Relaxed structures: P-6m2 TaN(10-10) on Fdd2 PtF4(100)

10 cells of TaN(10-10) on 3 of PtF4(100), with [0001] along [011]; the film is strained by −1.8% and −3.9% in the plane and +1.3% along its normal. The learned potential PET-MAD placed the film on the substrate, for up to three pairs of terminations. DFT then relaxed up to 6 Å on each side of the interface, with the rest of the substrate held and the rest of the film rigid, and the same atoms of each slab alone.

The strained slab of P-6m2 TaN(10-10) alone (50 N and 50 Ta atoms), relaxed in r2SCAN+rVV10:
100
Lattice="-2.7668 4.7977 0 -13.8341 -4.7977 0 0 0 24" pbc="T T F"
N -12.462 -2.396 6.495
N -6.099 -1.916 6.495
N -9.972 -0.956 6.495
N -3.608 -0.477 6.495
N -13.846 0.003 6.495
N -7.482 0.483 6.495
N -1.118 0.963 6.495
N -11.356 1.443 6.495
N -4.992 1.922 6.495
N -2.502 3.362 6.495
Ta -13.016 -4.315 7.133
Ta -10.525 -2.875 7.133
Ta -14.399 -1.916 7.133
Ta -8.035 -1.436 7.133
Ta -11.909 -0.477 7.133
Ta -5.545 0.003 7.133
Ta -9.419 0.963 7.133
Ta -3.055 1.443 7.133
Ta -6.929 2.402 7.133
Ta -4.439 3.841 7.133
N -13.707 -3.115 8.888
N -11.217 -1.676 8.888
N -4.854 -1.196 8.888
N -15.091 -0.716 8.888
N -8.727 -0.237 8.888
N -2.363 0.243 8.888
N -12.601 0.723 8.888
N -6.237 1.203 8.888
N -10.11 2.162 8.888
N -3.747 2.642 8.888
Ta -11.771 -3.595 9.758
Ta -9.28 -2.156 9.758
Ta -13.154 -1.196 9.758
Ta -6.79 -0.716 9.758
Ta -10.664 0.243 9.758
Ta -4.3 0.723 9.758
Ta -8.174 1.682 9.758
Ta -1.81 2.162 9.758
Ta -5.684 3.122 9.758
Ta -3.193 4.561 9.758
N -12.462 -2.395 11.479
N -6.098 -1.915 11.479
N -9.971 -0.956 11.479
N -3.608 -0.476 11.479
N -13.845 0.004 11.479
N -7.481 0.484 11.479
N -1.117 0.963 11.479
N -11.355 1.443 11.479
N -4.991 1.923 11.479
N -2.501 3.362 11.479
Ta -13.017 -4.316 12.343
Ta -10.527 -2.876 12.343
Ta -14.401 -1.917 12.343
Ta -8.037 -1.437 12.343
Ta -11.91 -0.477 12.343
Ta -5.547 0.003 12.343
Ta -9.42 0.962 12.343
Ta -3.057 1.442 12.343
Ta -6.93 2.401 12.343
Ta -4.44 3.841 12.343
N -13.709 -3.117 14.044
N -11.219 -1.678 14.044
N -4.855 -1.198 14.044
N -15.092 -0.718 14.044
N -8.729 -0.238 14.044
N -2.365 0.241 14.044
N -12.602 0.721 14.044
N -6.239 1.201 14.044
N -10.112 2.161 14.044
N -3.748 2.64 14.044
Ta -11.771 -3.597 14.906
Ta -9.281 -2.157 14.906
Ta -13.154 -1.198 14.906
Ta -6.791 -0.718 14.906
Ta -10.664 0.242 14.906
Ta -4.301 0.721 14.906
Ta -8.174 1.681 14.906
Ta -1.81 2.161 14.906
Ta -5.684 3.12 14.906
Ta -3.194 4.559 14.906
N -12.459 -2.396 16.601
N -6.096 -1.917 16.601
N -9.969 -0.957 16.601
N -3.605 -0.477 16.601
N -13.843 0.003 16.601
N -7.479 0.482 16.601
N -1.115 0.962 16.601
N -11.353 1.442 16.601
N -4.989 1.922 16.601
N -2.499 3.361 16.601
Ta -13.012 -4.315 17.482
Ta -10.522 -2.876 17.482
Ta -14.396 -1.916 17.482
Ta -8.032 -1.436 17.482
Ta -11.906 -0.477 17.482
Ta -5.542 0.003 17.482
Ta -9.416 0.963 17.482
Ta -3.052 1.442 17.482
Ta -6.926 2.402 17.482
Ta -4.435 3.841 17.482
